Relaxed crystal structures

DyMg (Pm-3m), relaxed in r2SCAN:
{"group": "Pm-3m", "cell": {"a": 3.788}, "sites": [["Dy", "1a", 0, 0, 0], ["Mg", "1b", 0.5, 0.5, 0.5]]}

LiB2 (P6/mmm), relaxed in r2SCAN:
{"group": "P6/mmm", "cell": {"a": 2.969, "c": 3.473}, "sites": [["Li", "1a", 0, 0, 0], ["B", "2d", "1/3", "2/3", 0.5]]}

MgIr2 (P63/mmc), relaxed in r2SCAN:
{"group": "P6_3/mmc", "cell": {"a": 5.166, "c": 8.39}, "sites": [["Mg", "4f", "1/3", "2/3", 0.0695], ["Ir", "2a", 0, 0, 0], ["Ir", "6h", 0.828, 0.656, 0.25]]}

MgAu2 (I4/mmm), relaxed in r2SCAN:
{"group": "I4/mmm", "cell": {"a": 3.448, "c": 8.871}, "sites": [["Mg", "2a", 0, 0, 0], ["Au", "4e", 0, 0, 0.3393]]}

MgPtSb (F-43m), relaxed in r2SCAN:
{"group": "F-43m", "cell": {"a": 6.293}, "sites": [["Mg", "4a", 0, 0, 0], ["Sb", "4b", 0.5, 0.5, 0.5], ["Pt", "4c", 0.25, 0.25, 0.25]]}

MgPtTe (F-43m), relaxed in r2SCAN:
{"group": "F-43m", "cell": {"a": 6.354}, "sites": [["Mg", "4a", 0, 0, 0], ["Te", "4b", 0.5, 0.5, 0.5], ["Pt", "4c", 0.25, 0.25, 0.25]]}

Mg2Pt4As (P4/mmm), relaxed in r2SCAN:
{"group": "P4/mmm", "cell": {"a": 4.023, "c": 6.998}, "sites": [["Mg", "1a", 0, 0, 0], ["Mg", "1c", 0.5, 0.5, 0], ["Pt", "4i", 0, 0.5, 0.2748], ["As", "1b", 0, 0, 0.5]]}

Mg2Pt4Ge (P4/mmm), relaxed in r2SCAN:
{"group": "P4/mmm", "cell": {"a": 4.039, "c": 6.871}, "sites": [["Mg", "1a", 0, 0, 0], ["Mg", "1c", 0.5, 0.5, 0], ["Pt", "4i", 0, 0.5, 0.2754], ["Ge", "1b", 0, 0, 0.5]]}

Mg2Pt4Si (P4/mmm), relaxed in r2SCAN:
{"group": "P4/mmm", "cell": {"a": 4.015, "c": 6.733}, "sites": [["Mg", "1a", 0, 0, 0], ["Mg", "1c", 0.5, 0.5, 0], ["Pt", "4i", 0, 0.5, 0.2848], ["Si", "1b", 0, 0, 0.5]]}

Mg5Pt11Ge2 (P4/mmm), relaxed in r2SCAN:
{"group": "P4/mmm", "cell": {"a": 4.044, "c": 17.372}, "sites": [["Pt", "1a", 0, 0, 0], ["Mg", "1c", 0.5, 0.5, 0], ["Pt", "4i", 0, 0.5, 0.1122], ["Ge", "2g", 0, 0, 0.1978], ["Pt", "4i", 0, 0.5, 0.2869], ["Mg", "2g", 0, 0, 0.396], ["Mg", "2h", 0.5, 0.5, 0.3915], ["Pt", "2e", 0, 0.5, 0.5]]}

Pt2Ge (P-62m), relaxed in r2SCAN:
{"group": "P-62m", "cell": {"a": 6.723, "c": 3.559}, "sites": [["Pt", "3f", 0.2828, 0, 0], ["Pt", "3g", 0.6217, 0, 0.5], ["Ge", "2c", "1/3", "2/3", 0], ["Ge", "1b", 0, 0, 0.5]]}

Mg3Pt5Ge (P4/nmm), relaxed in r2SCAN:
{"group": "P4/nmm", "origin": 1, "cell": {"a": 4.1, "c": 16.943}, "sites": [["Pt", "2a", 0, 0, 0], ["Ge", "2c", 0, 0.5, 0.0891], ["Pt", "4f", 0, 0, 0.1768], ["Mg", "2c", 0, 0.5, 0.2881], ["Mg", "2c", 0, 0.5, 0.7169], ["Pt", "4f", 0, 0, 0.3933], ["Mg", "2c", 0, 0.5, 0.5002]]}

MgPt3 (Pm-3m), relaxed in PBEsol:
{"group": "Pm-3m", "cell": {"a": 3.91}, "sites": [["Mg", "1a", 0, 0, 0], ["Pt", "3c", 0, 0.5, 0.5]]}

MgPt3 (P63/mmc), relaxed in r2SCAN:
{"group": "P6_3/mmc", "cell": {"a": 5.552, "c": 9.142}, "sites": [["Mg", "2a", 0, 0, 0], ["Mg", "2c", "1/3", "2/3", 0.25], ["Pt", "6g", 0.5, 0, 0], ["Pt", "6h", 0.8314, 0.6628, 0.25]]}

MgPt3 (R-3m), relaxed in r2SCAN:
{"group": "R-3m", "cell": {"a": 5.231, "c": 26.302}, "sites": [["Mg", "3a", 0, 0, 0], ["Mg", "6c", 0, 0, 0.1414], ["Pt", "3b", 0, 0, 0.5], ["Pt", "6c", 0, 0, 0.3329], ["Pt", "18h", 0.5021, 0.4979, 0.0864]]}
